Relaxed structures from a DFT study of an O vacancy near the interface of amorphous SiO2 on amorphous InGaZnO4

They can include metastable forms and reference structures, such as a clean host or a free molecule. Learned potentials proposed many of the starting structures, and made any amorphous part.

A periodic cell (Ga20In20O149Si35Zn20), relaxed in r2SCAN:
244
Lattice="11 0 0 0 11 0 0 0 26.3236" pbc="T T T"
O 4.805 10.322 0.004
Si 9.357 10.135 0.074
O 7.67 10.007 0.207
O 9.816 0.604 0.396
O 6.738 1.919 0.437
Zn 0.51 5.804 0.499
O 1.585 7.513 0.527
Zn 8.862 2.178 0.587
O 4.664 3.794 0.587
Ga 6.296 0.176 0.739
O 2.16 2.543 0.687
O 2.179 10.467 0.816
O 9.615 6.065 0.908
In 5.451 5.82 0.986
O 6.691 7.49 1.146
O 10.084 9.093 1.114
In 8.726 7.622 1.79
Zn 2.967 3.926 1.945
Ga 0.922 8.76 1.894
O 9.024 3.358 2.09
In 1.895 1.056 2.168
O 1.059 4.801 2.16
O 6.013 10.774 2.493
O 4.232 5.459 2.684
Zn 4.574 9.403 2.748
Ga 10.662 3.697 2.804
O 2.715 8.494 2.856
O 5.914 2.838 3.148
O 10.924 7.555 3.107
O 0.715 10.31 3.086
O 0.396 2.08 3.225
O 3.082 2.572 3.399
Zn 7.8 2.668 3.368
O 3.493 10.96 3.383
O 8.155 8.639 3.482
O 6.964 5.548 3.678
Ga 5.452 4.495 3.773
Zn 3.597 7.017 3.807
Zn 7.507 10.397 3.762
Zn 0.776 5.971 3.86
In 5.048 1.189 4.034
O 8.506 1.015 4.094
Ga 2.188 9.897 4.149
O 10.32 4.61 4.444
Zn 6.811 7.396 4.383
O 5.097 8.252 4.361
In 10.571 0.693 4.549
In 9.83 8.198 4.811
O 2.34 6.165 4.982
Ga 2.494 2.227 5.121
In 8.348 5.03 5.327
O 6.316 10.925 5.284
O 1.626 0.602 5.354
O 7.256 3.262 5.537
O 4.736 4.643 5.465
O 8.283 7.043 5.64
O 2.223 9.027 5.699
O 9.972 10.031 5.653
O 4.184 1.873 5.849
Zn 5.406 9.321 6.072
O 10.057 1.937 6.227
O 1.81 3.572 6.229
O 0.049 7.07 6.158
In 7.909 1.293 6.273
Zn 10.818 3.736 6.258
Ga 3.104 4.977 6.313
Ga 1.784 7.507 6.582
Ga 5.652 3.606 6.746
O 9.413 4.869 7.244
In 1.917 10.521 7.223
O 4.125 10.189 7.306
O 6.121 1.923 7.508
O 2.906 6.366 7.488
Ga 4.513 0.999 7.573
Ga 10.023 6.627 7.643
O 6.158 8.288 7.598
Zn 9.837 9.972 7.574
O 6.576 4.973 7.717
O 3.964 3.898 7.887
O 7.907 10.782 7.886
O 9.222 8.194 8.133
O 2.752 1.245 8.194
Zn 10.378 1.72 8.254
O 1.653 8.634 8.287
O 0.224 0.005 8.362
O 8.534 2.3 8.394
Ga 2.398 3.005 8.473
Zn 5.789 6.604 8.54
Ga 7.559 8.994 8.538
Ga 7.93 4.041 8.634
O 0.574 3.258 8.751
O 0.346 6.154 8.883
Ga 7.016 1.257 9.2
In 4.495 9.565 9.372
O 5.173 0.523 9.458
In 2.304 6.894 9.483
O 4.356 7.584 9.602
Ga 10.787 4.625 9.731
O 6.628 3.205 9.872
Zn 4.859 3.981 9.858
O 8.953 4.904 9.93
Zn 0.89 9.57 9.974
O 3.159 2.953 10.26
O 6.373 6.201 10.516
O 3.566 5.469 10.61
O 2.829 10.097 10.649
O 7.691 0.671 10.83
In 8.337 9.6 10.909
O 10.352 10.302 10.867
In 3.12 1.062 11.011
O 1.435 7.955 11.156
Ga 7.988 5.796 11.303
O 9.764 2.493 11.414
O 0.59 4.907 11.365
Ga 4.811 6.678 11.419
Zn 2.417 4.197 11.573
In 7.692 2.587 11.733
Ga 10.581 0.87 11.816
O 9.067 7.188 11.767
O 1.277 1.593 11.98
O 4.745 8.417 12.146
O 5.677 2.448 12.345
In 0.184 6.848 12.412
Zn 10.562 3.776 12.634
O 7.622 4.54 12.589
In 2.727 8.866 12.786
O 7.62 9.435 12.862
O 3.603 1.026 13.075
O 4.61 5.637 13.127
O 9.955 0.028 13.415
O 2.224 6.789 13.434
Si 5.111 1.468 13.541
O 2.495 4.095 13.501
Zn 8.567 7.874 13.594
Ga 5.778 9.146 13.562
O 5.947 0.075 13.658
Zn 7.932 0.175 13.735
O 10.267 5.427 13.676
O 10.468 8.36 13.746
O 1.409 10.153 13.765
In 6.011 4.128 13.938
Si 3.154 5.549 13.94
In 1.899 1.965 14.014
O 8.214 2.065 14.024
O 10.863 2.637 14.168
Si 10.871 9.871 14.156
O 6.682 7.716 14.434
O 4.096 9.173 14.566
O 5.119 2.454 14.798
Si 9.462 2.508 14.988
Si 9.785 5.4 15.215
O 8.691 6.604 15.437
O 3.45 5.599 15.528
O 9.093 3.986 15.561
O 6.392 5.248 15.556
Si 7.036 6.681 15.646
O 10.411 10.023 15.722
O 2.15 1.979 15.986
O 0.078 5.632 16.139
Si 4.077 9.659 16.123
O 9.724 1.527 16.243
O 5.394 10.58 16.295
O 7.919 10.726 16.473
O 2.759 10.473 16.558
Si 9.523 10.983 16.666
O 4.427 3.7 17.096
Si 3.622 5.077 17.054
O 6.689 7.348 17.076
O 4.267 8.433 17.146
Si 2.495 0.971 17.165
Si 6.54 0.156 17.252
O 6.345 1.754 17.426
Si 0.608 5.487 17.644
O 2.121 4.918 17.672
Si 5.301 7.458 17.908
O 3.813 1.379 18.039
Si 4.99 2.486 17.97
O 4.485 6.074 18.006
O 1.28 0.931 18.233
O 9.939 10.745 18.201
O 0.587 6.987 18.267
O 10.605 4.54 18.499
O 6.504 10.491 18.729
Si 10.93 0.707 19.057
O 10.083 2.066 19.299
O 5.372 3.051 19.45
O 5.777 8.037 19.357
O 2.62 8.095 19.589
Si 1.169 7.382 19.706
Si 10.351 3.576 19.769
Si 5.895 9.575 19.901
O 4.366 9.945 20.31
O 3.135 4.011 20.437
O 0.291 0.044 20.477
O 0.184 8.409 20.476
O 1.347 6.034 20.568
O 0.665 3.522 20.7
Si 4.713 3.833 20.682
O 9.113 4.123 20.688
Si 3.352 8.815 20.849
O 5.292 5.339 20.876
Si 1.789 4.584 21.095
Si 0.634 9.725 21.322
O 6.74 9.765 21.256
O 4.066 7.649 21.738
O 2.206 9.578 21.696
O 4.946 3.004 22.053
Si 5.04 6.401 22.067
Si 8.822 3.972 22.271
O 6.503 6.964 22.413
O 7.529 3.054 22.535
O 1.947 4.744 22.691
O 10.864 9.802 22.719
O 8.917 8.048 22.831
Si 6.782 10.372 22.772
O 6.09 0.832 22.879
Si 6.108 2.431 23.011
O 10.162 3.41 22.976
O 8.559 5.415 23.032
O 8.369 10.63 23.052
Si 7.871 6.895 23.223
O 4.405 5.578 23.341
Si 9.453 9.488 23.384
O 6.15 9.365 23.843
Si 2.952 5.074 23.897
O 5.788 2.878 24.54
Si 10.594 3.425 24.541
O 0.769 2.341 24.766
O 3.004 3.702 24.771
O 2.397 6.35 24.752
O 7.602 6.938 24.832
O 9.693 9.452 24.971
O 3.023 0.936 25.104
O 10.943 4.914 25.126
O 2.87 9.096 25.075
O 9.158 3.165 25.295
Si 2.268 2.378 25.397
In 8.725 5.253 25.598
In 6.208 8.468 25.648
Si 2.794 7.592 25.724
Si 3.199 10.495 25.879
Si 5.96 3.234 26.108
O 4.341 7.298 26.216
O 6.9 4.567 26.314

A periodic cell (Ga20In20O149Si35Zn20, charge +1, net moment 1 μB), relaxed in r2SCAN:
244
Lattice="11 0 0 0 11 0 0 0 26.3236" pbc="T T T"
O 6.87 4.577 0.009
Si 9.318 10.17 0.056
O 7.629 10.027 0.2
O 4.651 10.32 0.198
O 9.758 0.639 0.404
O 6.671 1.943 0.405
Zn 0.534 5.819 0.422
O 1.587 7.525 0.537
Zn 8.793 2.206 0.607
O 4.604 3.841 0.553
Ga 6.243 0.202 0.686
O 2.096 2.558 0.662
O 1.993 10.458 0.8
O 9.655 6.058 0.943
In 5.435 5.841 0.963
O 10.074 9.135 1.086
O 6.745 7.464 1.18
In 8.802 7.631 1.836
Ga 0.914 8.9 1.818
Zn 2.976 3.947 1.892
O 8.983 3.41 2.085
O 1.065 4.844 2.122
In 1.796 1.125 2.156
Zn 4.474 9.543 2.532
O 5.999 10.893 2.462
O 4.266 5.535 2.694
Ga 10.602 3.812 2.797
O 2.622 8.596 2.831
O 10.875 7.677 3.123
O 0.641 10.418 3.114
O 5.934 3.023 3.151
O 3.445 0.04 3.317
O 0.392 2.23 3.284
O 3.1 2.614 3.335
Zn 7.815 2.815 3.467
O 8.193 8.739 3.486
Zn 0.75 6.054 3.7
Zn 3.545 7.098 3.678
Zn 7.473 10.509 3.699
Ga 5.482 4.651 3.839
In 5.008 1.323 3.919
O 7.002 5.74 3.897
O 8.51 1.092 4.103
Ga 2.155 10.002 4.14
O 5.006 8.375 4.188
Zn 6.755 7.619 4.273
O 10.212 4.835 4.393
In 10.572 0.802 4.582
In 9.874 8.407 4.828
O 2.284 6.25 4.911
Ga 2.481 2.336 5.066
O 6.251 0.023 5.199
O 1.655 0.69 5.321
O 7.268 3.375 5.537
O 4.743 4.816 5.523
In 8.244 5.274 5.553
O 2.021 9.1 5.691
O 4.22 2.077 5.787
Zn 5.188 9.437 5.836
O 9.978 10.175 5.805
O 8.112 7.536 5.894
O 1.771 3.711 6.073
Zn 10.809 3.926 6.106
In 7.905 1.361 6.219
O 10.075 2.127 6.182
Ga 1.759 7.44 6.312
Ga 3.092 4.998 6.366
O 10.933 7.345 6.357
Ga 5.617 3.608 6.698
O 4.025 10.298 7.069
O 9.479 5.065 7.246
In 1.811 10.604 7.205
Ga 7.605 8.726 7.325
Ga 4.478 1.044 7.453
O 6.111 1.922 7.472
O 2.745 6.437 7.465
O 5.868 8.287 7.514
O 7.806 10.609 7.645
O 6.629 4.939 7.724
Zn 9.756 10.151 7.788
O 3.939 3.986 7.919
Ga 10.03 6.779 7.867
O 2.748 1.321 8.086
Zn 10.454 1.898 8.154
O 8.514 2.187 8.31
O 0.202 0.151 8.379
Zn 5.767 6.574 8.543
O 9.028 8.278 8.512
O 2.088 8.937 8.591
Ga 2.486 3.002 8.656
Ga 7.869 3.888 8.695
O 0.668 3.357 8.794
Ga 6.95 1.048 9.085
O 0.314 6.309 9.091
In 4.242 9.482 9.107
O 5.124 0.399 9.323
In 2.346 6.919 9.518
O 4.431 7.527 9.661
Ga 10.819 4.669 9.773
O 6.634 3.022 9.894
Zn 4.943 4.047 9.925
O 8.965 4.779 9.911
Zn 1.213 9.648 10.217
O 3.34 2.879 10.346
O 6.29 5.911 10.504
O 7.796 0.327 10.562
O 3.477 5.439 10.674
In 8.677 9.369 10.865
O 3.075 10.096 10.923
O 10.558 10.259 10.877
In 3.658 1.025 11.197
Ga 7.965 5.653 11.265
O 1.553 7.917 11.27
O 9.762 2.332 11.413
O 0.577 4.815 11.444
Ga 4.796 6.588 11.452
Zn 2.398 4.047 11.618
O 8.986 7.144 11.615
In 7.681 2.268 11.678
Ga 10.773 0.834 11.854
O 1.471 1.551 12.002
O 5.64 1.787 12.118
O 4.845 8.244 12.277
O 7.647 4.306 12.499
In 0.377 6.732 12.521
Zn 10.409 3.725 12.623
O 7.667 9.334 12.704
In 2.863 8.851 12.872
O 4.711 5.489 13.148
O 3.681 0.82 13.371
O 10.047 10.927 13.396
O 2.571 3.998 13.544
O 2.334 6.686 13.492
Zn 8.611 7.779 13.502
Si 5.237 1.242 13.627
Ga 5.866 9.009 13.639
O 10.15 5.423 13.661
O 10.476 8.258 13.688
Zn 8.055 10.988 13.716
O 8.258 1.916 13.939
O 1.452 10.011 13.866
O 6.096 10.882 13.91
In 6.224 4.167 14.034
Si 3.257 5.433 13.977
In 1.947 1.907 14.05
O 10.879 2.578 14.119
Si 10.906 9.751 14.177
O 6.906 7.688 14.511
O 5.421 2.435 14.664
O 4.178 9.05 14.665
Si 9.479 2.39 14.931
Si 9.812 5.294 15.251
O 9.065 3.873 15.483
O 3.56 5.526 15.555
O 6.468 5.28 15.657
O 8.814 6.512 15.669
O 10.339 9.87 15.708
Si 7.178 6.682 15.785
O 2.212 1.936 16.017
O 0.185 5.405 16.079
O 9.748 1.403 16.175
Si 4.091 9.578 16.21
O 5.375 10.527 16.427
O 7.915 10.645 16.547
O 2.766 10.408 16.601
Si 9.521 10.879 16.671
O 4.494 3.608 17.065
Si 3.708 5.002 17.08
Si 2.524 0.917 17.197
O 6.733 7.391 17.156
O 4.261 8.353 17.239
Si 6.555 0.085 17.345
O 6.374 1.688 17.502
Si 0.674 5.383 17.615
O 2.203 4.866 17.691
Si 5.014 2.428 18.015
O 4.589 5.975 18.039
Si 5.332 7.403 17.982
O 3.83 1.33 18.087
O 1.294 0.908 18.241
O 0.588 6.904 18.19
O 9.986 10.676 18.191
O 10.658 4.453 18.469
O 6.527 10.43 18.825
Si 10.941 0.668 19.052
O 10.074 2.014 19.279
O 5.781 7.971 19.442
O 5.352 3.051 19.476
O 2.578 8.006 19.575
Si 1.104 7.334 19.652
Si 10.365 3.518 19.755
Si 5.86 9.52 19.969
O 4.308 9.874 20.295
O 3.126 4.103 20.44
O 0.126 8.395 20.386
O 0.292 0.024 20.478
O 9.113 4.082 20.642
O 1.211 5.999 20.55
O 0.671 3.462 20.703
Si 4.691 3.845 20.699
Si 3.297 8.739 20.833
O 5.345 5.316 20.926
Si 1.743 4.585 21.094
Si 0.588 9.675 21.287
O 6.644 9.724 21.354
O 4.008 7.586 21.738
O 2.148 9.487 21.684
O 4.867 2.985 22.058
Si 5.016 6.38 22.098
Si 8.779 3.96 22.22
O 7.468 3.062 22.48
O 6.434 7.005 22.507
O 1.895 4.773 22.689
O 10.81 9.768 22.68
O 8.864 8.056 22.829
Si 6.722 10.387 22.837
O 6.042 0.85 22.915
O 8.521 5.415 22.945
Si 6.059 2.45 22.998
O 10.097 3.387 22.959
O 8.316 10.636 23.072
Si 7.854 6.874 23.215
O 4.371 5.545 23.358
Si 9.408 9.493 23.371
Si 2.915 5.049 23.895
O 6.077 9.446 23.964
O 5.753 2.939 24.518
Si 10.531 3.411 24.518
O 0.7 2.318 24.748
O 2.951 3.658 24.737
O 2.389 6.308 24.802
O 7.637 6.906 24.839
O 9.661 9.48 24.959
O 2.953 0.908 25.124
O 10.899 4.902 25.098
O 2.831 9.088 25.083
O 9.103 3.168 25.296
Si 2.198 2.358 25.375
In 8.718 5.246 25.655
Si 2.79 7.583 25.73
In 6.276 8.419 25.671
Si 3.093 10.478 25.911
Si 5.91 3.267 26.087
O 4.349 7.326 26.22

A periodic cell (Ga20In20O149Si35Zn20, charge +1, net moment 1 μB), relaxed in r2SCAN:
244
Lattice="11 0 0 0 11 0 0 0 26.3236" pbc="T T T"
O 6.899 4.548 0.016
Si 9.345 10.124 0.06
O 4.745 10.298 0.067
O 7.657 10.002 0.203
O 9.817 0.593 0.365
O 6.71 1.908 0.42
Zn 0.513 5.801 0.422
Zn 8.842 2.154 0.51
O 1.585 7.502 0.538
O 2.126 2.509 0.648
O 4.638 3.794 0.554
Ga 6.272 0.164 0.714
O 2.108 10.419 0.806
O 9.625 6.066 0.892
In 5.456 5.81 0.97
O 10.074 9.102 1.118
O 6.685 7.484 1.15
In 8.723 7.617 1.773
Zn 2.992 3.889 1.874
Ga 0.922 8.802 1.853
O 9.036 3.359 2
In 1.869 1.048 2.142
O 1.071 4.778 2.084
O 6.014 10.801 2.483
Ga 10.656 3.695 2.741
O 4.251 5.446 2.671
Zn 4.562 9.427 2.689
O 2.696 8.51 2.864
O 5.923 2.884 3.139
O 10.929 7.585 3.098
O 0.695 10.328 3.09
O 0.404 2.104 3.222
O 3.098 2.549 3.334
Zn 7.801 2.676 3.255
O 3.491 10.957 3.372
O 8.149 8.651 3.466
O 6.978 5.587 3.695
Zn 0.78 5.959 3.692
Zn 3.624 7.011 3.704
Zn 7.519 10.425 3.733
Ga 5.471 4.528 3.797
In 5.04 1.218 3.987
O 8.503 1.061 4.051
Ga 2.179 9.919 4.147
O 5.088 8.264 4.31
O 10.303 4.653 4.367
Zn 6.817 7.431 4.394
In 10.559 0.713 4.53
In 9.828 8.237 4.777
O 2.332 6.143 4.883
Ga 2.485 2.252 5.062
O 1.625 0.62 5.317
In 8.363 5.067 5.311
O 6.332 10.969 5.258
O 7.237 3.32 5.55
O 4.74 4.713 5.488
O 9.867 10.074 5.643
O 8.297 7.089 5.677
O 2.069 9.048 5.715
O 4.194 1.955 5.798
Zn 5.358 9.359 5.968
O 1.776 3.622 6.09
In 7.899 1.349 6.225
O 10.043 1.985 6.186
Zn 10.82 3.775 6.171
O 0.008 7.18 6.208
Ga 1.811 7.361 6.247
Ga 3.101 4.928 6.358
Ga 5.656 3.619 6.725
O 9.439 4.897 7.224
O 4.105 10.233 7.153
In 1.857 10.565 7.201
O 2.82 6.42 7.429
Ga 4.492 1.013 7.498
O 6.102 1.932 7.491
O 6.111 8.209 7.455
Zn 9.823 10.024 7.566
Ga 9.994 6.655 7.656
O 6.544 4.942 7.787
O 3.9 3.928 7.897
O 7.855 10.759 7.867
O 2.744 1.265 8.119
Zn 10.386 1.798 8.216
O 0.177 0.067 8.316
O 8.506 2.269 8.345
O 9.203 8.237 8.25
Ga 7.503 8.98 8.259
Zn 5.767 6.602 8.548
Ga 2.428 2.963 8.621
O 2.058 8.968 8.635
Ga 7.907 3.991 8.665
O 0.609 3.302 8.776
O 0.326 6.256 8.916
Ga 6.95 1.203 9.158
In 4.136 9.588 9.269
O 5.116 0.462 9.388
In 2.314 6.944 9.463
O 4.41 7.606 9.612
Ga 10.808 4.686 9.722
O 6.624 3.133 9.902
Zn 4.894 4.048 9.858
O 8.961 4.88 9.915
Zn 1.076 9.686 10.191
O 3.257 2.934 10.323
O 6.35 6.123 10.513
O 3.529 5.491 10.613
O 7.708 0.546 10.717
In 8.53 9.587 10.94
O 10.468 10.373 10.898
O 2.949 10.201 10.976
O 1.496 7.954 11.21
In 3.54 1.13 11.271
Ga 7.982 5.755 11.284
O 9.734 2.441 11.448
O 0.577 4.901 11.383
Ga 4.803 6.685 11.415
Zn 2.403 4.168 11.592
In 7.635 2.431 11.749
O 9.042 7.194 11.702
Ga 10.713 0.926 11.902
O 1.412 1.648 12.044
O 5.541 1.986 12.157
O 4.79 8.355 12.235
O 7.578 4.441 12.53
In 0.256 6.833 12.453
Zn 10.483 3.793 12.621
O 7.637 9.417 12.801
In 2.79 8.889 12.869
O 4.648 5.609 13.132
O 9.99 0.006 13.434
O 3.621 0.932 13.422
O 2.528 4.09 13.523
O 2.257 6.774 13.475
Si 5.178 1.367 13.645
Zn 8.58 7.852 13.559
Ga 5.809 9.098 13.626
O 10.18 5.459 13.661
O 10.454 8.337 13.729
Zn 7.995 0.092 13.816
O 1.414 10.099 13.844
O 6.028 10.992 13.864
O 8.221 2.02 13.978
In 6.121 4.271 14.028
Si 3.194 5.536 13.962
In 1.903 2.013 14.097
O 10.848 2.653 14.152
Si 10.877 9.834 14.193
O 6.804 7.734 14.491
O 4.129 9.119 14.645
O 5.382 2.527 14.715
Si 9.446 2.49 14.965
Si 9.797 5.382 15.238
O 9.056 3.972 15.523
O 3.52 5.586 15.54
O 8.766 6.607 15.58
O 6.438 5.332 15.674
O 10.358 9.966 15.739
Si 7.125 6.747 15.761
O 2.14 2.01 16.07
O 0.148 5.534 16.094
O 9.713 1.495 16.206
Si 4.062 9.643 16.192
O 5.359 10.58 16.39
O 7.898 10.713 16.494
O 2.744 10.477 16.591
Si 9.504 10.962 16.68
O 4.462 3.667 17.073
Si 3.677 5.061 17.068
O 6.714 7.455 17.143
Si 2.489 0.97 17.222
O 4.241 8.419 17.221
Si 6.536 0.137 17.311
O 6.351 1.737 17.475
Si 0.652 5.462 17.621
O 2.174 4.918 17.678
Si 4.997 2.478 18.005
O 4.557 6.042 18.018
Si 5.309 7.464 17.965
O 3.811 1.381 18.089
O 0.605 6.972 18.219
O 9.928 10.745 18.209
O 1.279 0.909 18.289
O 10.63 4.528 18.465
O 6.525 10.467 18.783
Si 10.905 0.71 19.079
O 10.059 2.074 19.278
O 5.763 8.019 19.427
O 5.368 3.081 19.467
O 2.611 8.079 19.589
Si 10.347 3.582 19.744
Si 1.15 7.382 19.674
Si 5.886 9.564 19.952
O 4.352 9.939 20.333
O 3.12 4.049 20.435
O 0.161 8.423 20.421
O 0.223 0.058 20.512
O 9.103 4.146 20.645
O 1.293 6.037 20.552
O 0.656 3.516 20.681
Si 4.693 3.854 20.695
O 5.285 5.351 20.902
Si 3.324 8.81 20.854
Si 1.76 4.596 21.084
Si 0.597 9.717 21.31
O 6.725 9.755 21.307
O 2.169 9.581 21.679
O 4.016 7.646 21.763
O 4.906 3.006 22.058
Si 5.003 6.409 22.089
Si 8.796 3.977 22.222
O 7.501 3.056 22.474
O 6.452 6.99 22.459
O 1.91 4.758 22.683
O 10.839 9.761 22.715
O 8.877 8.041 22.826
Si 6.762 10.383 22.81
O 6.075 0.844 22.888
O 10.134 3.405 22.925
Si 6.092 2.443 22.99
O 8.523 5.408 22.999
O 8.349 10.625 23.1
Si 7.844 6.881 23.22
O 4.371 5.57 23.355
Si 9.43 9.467 23.389
Si 2.924 5.042 23.892
O 6.101 9.405 23.892
O 5.796 2.906 24.521
Si 10.559 3.405 24.487
O 0.726 2.314 24.726
O 2.977 3.647 24.731
O 2.373 6.288 24.801
O 7.595 6.914 24.836
O 9.68 9.407 24.975
O 2.975 0.884 25.091
O 10.908 4.889 25.09
O 2.853 9.057 25.068
O 9.115 3.15 25.232
Si 2.225 2.335 25.357
In 8.716 5.234 25.594
In 6.208 8.441 25.646
Si 2.787 7.558 25.728
Si 3.154 10.454 25.878
Si 5.946 3.231 26.091
O 4.338 7.28 26.217

A periodic cell (Ga20In20O149Si35Zn20), relaxed in r2SCAN:
244
Lattice="11 0 0 0 11 0 0 0 26.3236" pbc="T T T"
O 6.906 4.547 0.004
O 4.784 10.308 0.007
Si 9.353 10.116 0.051
O 7.668 10.006 0.202
O 9.833 0.59 0.315
O 6.723 1.906 0.421
Zn 0.529 5.8 0.426
Zn 8.854 2.141 0.507
O 1.598 7.505 0.546
O 2.141 2.508 0.638
O 4.65 3.793 0.556
Ga 6.279 0.162 0.72
O 2.161 10.432 0.803
O 9.644 6.066 0.883
In 5.486 5.803 1.009
O 6.726 7.469 1.14
O 10.089 9.105 1.111
In 8.762 7.612 1.792
Zn 2.975 3.895 1.88
Ga 0.923 8.783 1.884
O 9.014 3.366 1.976
In 1.878 1.043 2.139
O 1.059 4.778 2.085
O 5.998 10.783 2.477
Ga 10.64 3.688 2.721
O 4.222 5.435 2.663
Zn 4.559 9.42 2.755
O 2.678 8.507 2.892
O 5.889 2.857 3.12
O 10.895 7.575 3.095
O 0.699 10.329 3.07
O 0.368 2.082 3.164
Zn 7.773 2.678 3.23
O 3.067 2.55 3.335
O 3.483 10.954 3.393
O 8.133 8.653 3.451
O 6.937 5.548 3.623
Zn 0.741 5.949 3.724
Zn 3.62 7.004 3.712
Zn 7.518 10.423 3.731
Ga 5.433 4.496 3.791
O 8.48 1.071 4.022
In 5.037 1.201 4.009
Ga 2.157 9.934 4.17
O 10.28 4.622 4.348
Zn 6.79 7.401 4.338
O 5.076 8.252 4.337
In 10.538 0.723 4.508
In 9.79 8.222 4.804
O 2.33 6.13 4.869
Ga 2.471 2.248 5.069
O 6.325 10.96 5.248
O 1.601 0.621 5.311
In 8.337 5.029 5.28
O 7.2 3.301 5.529
O 4.717 4.702 5.481
O 8.249 7.035 5.591
O 9.845 10.084 5.594
O 1.975 9.048 5.723
O 4.173 1.949 5.799
O 1.753 3.626 6.077
O 0 7.058 6.122
Zn 5.454 9.345 6.052
In 7.88 1.334 6.231
O 10.018 1.987 6.166
Zn 10.798 3.773 6.181
Ga 1.788 7.346 6.227
Ga 3.082 4.927 6.36
Ga 5.635 3.626 6.733
O 4.082 10.227 7.141
O 9.411 4.884 7.206
In 1.823 10.559 7.215
O 2.802 6.429 7.42
Ga 4.47 1.004 7.505
O 6.07 1.943 7.492
O 6.165 8.275 7.545
Zn 9.748 10.029 7.529
Ga 9.996 6.637 7.625
O 6.53 4.964 7.76
O 7.818 10.796 7.844
O 3.87 3.933 7.892
O 9.197 8.219 8.043
O 2.715 1.268 8.104
Zn 10.353 1.794 8.208
O 0.123 0.06 8.287
O 8.489 2.301 8.338
Zn 5.802 6.644 8.548
Ga 7.527 8.997 8.525
Ga 2.403 2.961 8.622
Ga 7.888 4.018 8.649
O 2.037 8.977 8.653
O 0.585 3.3 8.767
O 0.321 6.24 8.897
Ga 6.949 1.212 9.14
In 4.136 9.582 9.262
O 5.088 0.473 9.391
In 2.298 6.946 9.462
O 4.385 7.597 9.616
Ga 10.793 4.682 9.727
O 6.598 3.179 9.885
Zn 4.869 4.062 9.859
O 8.948 4.884 9.91
Zn 1.028 9.679 10.206
O 3.236 2.93 10.317
O 6.353 6.136 10.516
O 3.522 5.486 10.62
O 7.672 0.648 10.745
In 8.404 9.638 10.852
O 10.42 10.382 10.903
O 2.941 10.198 10.98
O 1.484 7.95 11.215
In 3.542 1.127 11.265
Ga 7.98 5.755 11.291
O 0.578 4.901 11.378
Ga 4.799 6.693 11.404
O 9.739 2.464 11.463
Zn 2.395 4.161 11.595
In 7.621 2.489 11.732
O 9.087 7.112 11.764
Ga 10.697 0.926 11.888
O 1.403 1.649 12.046
O 5.511 2.045 12.172
O 4.794 8.357 12.237
O 7.559 4.455 12.548
In 0.231 6.831 12.453
Zn 10.507 3.787 12.639
O 7.642 9.443 12.788
In 2.788 8.89 12.858
O 4.638 5.617 13.137
O 3.617 0.931 13.425
O 10.012 0.03 13.457
O 2.523 4.091 13.529
O 2.249 6.78 13.483
Zn 8.588 7.885 13.527
Si 5.168 1.387 13.645
Ga 5.828 9.118 13.609
Zn 8.007 0.124 13.745
O 10.223 5.432 13.695
O 10.462 8.347 13.747
O 6.031 0.017 13.847
O 1.429 10.101 13.861
O 8.224 2.037 13.997
In 6.096 4.272 14.03
Si 3.184 5.54 13.961
In 1.895 1.998 14.095
O 10.857 2.655 14.186
Si 10.887 9.843 14.2
O 6.83 7.761 14.494
O 4.146 9.129 14.64
O 5.369 2.53 14.738
Si 9.449 2.491 14.986
Si 9.809 5.376 15.257
O 3.513 5.584 15.544
O 9.067 3.97 15.561
O 8.78 6.6 15.598
O 6.433 5.353 15.663
Si 7.143 6.758 15.751
O 10.383 9.974 15.755
O 2.155 2.012 16.072
O 0.16 5.536 16.117
O 9.712 1.498 16.232
Si 4.08 9.65 16.182
O 5.375 10.59 16.388
O 7.915 10.698 16.527
O 2.762 10.48 16.596
Si 9.518 10.96 16.69
O 4.477 3.677 17.084
Si 3.686 5.067 17.069
O 6.73 7.459 17.142
Si 2.507 0.973 17.221
O 4.256 8.429 17.218
Si 6.55 0.141 17.313
O 6.37 1.743 17.477
Si 0.668 5.463 17.635
O 2.19 4.922 17.7
Si 5.014 2.481 18.003
O 4.566 6.052 18.017
Si 5.323 7.471 17.955
O 3.829 1.385 18.089
O 0.618 6.975 18.234
O 9.954 10.739 18.221
O 1.305 0.91 18.3
O 10.649 4.531 18.486
O 6.521 10.482 18.791
Si 10.93 0.705 19.085
O 10.084 2.069 19.29
O 5.77 8.025 19.423
O 5.383 3.075 19.471
O 2.626 8.09 19.596
Si 1.169 7.384 19.683
Si 10.362 3.578 19.755
Si 5.896 9.567 19.953
O 3.129 4.028 20.445
O 0.178 8.419 20.437
O 4.366 9.943 20.352
O 0.249 0.056 20.521
O 9.108 4.134 20.647
O 1.325 6.039 20.558
O 0.664 3.523 20.702
Si 4.704 3.842 20.699
O 5.287 5.344 20.901
Si 3.34 8.811 20.865
Si 1.778 4.596 21.095
Si 0.615 9.716 21.322
O 6.745 9.751 21.302
O 2.186 9.577 21.695
O 4.031 7.641 21.767
O 4.922 2.996 22.061
Si 5.019 6.404 22.089
Si 8.806 3.968 22.226
O 6.473 6.98 22.439
O 7.514 3.044 22.481
O 1.931 4.771 22.691
O 10.855 9.758 22.726
O 8.894 8.033 22.809
Si 6.781 10.37 22.808
O 6.089 0.83 22.892
O 10.146 3.4 22.925
Si 6.104 2.43 22.997
O 8.535 5.403 22.99
O 8.369 10.62 23.092
Si 7.858 6.877 23.213
O 4.393 5.569 23.36
Si 9.441 9.456 23.386
Si 2.945 5.046 23.903
O 6.136 9.375 23.88
O 5.805 2.893 24.524
Si 10.575 3.409 24.488
O 0.745 2.318 24.716
O 2.998 3.645 24.726
O 2.401 6.29 24.815
O 7.609 6.91 24.825
O 9.675 9.378 24.972
O 2.989 0.886 25.069
O 10.926 4.892 25.083
O 2.873 9.053 25.068
O 9.132 3.153 25.232
Si 2.243 2.334 25.352
In 8.725 5.233 25.601
Si 2.81 7.562 25.747
In 6.224 8.441 25.658
Si 3.184 10.459 25.864
Si 5.954 3.229 26.095
O 4.356 7.282 26.244
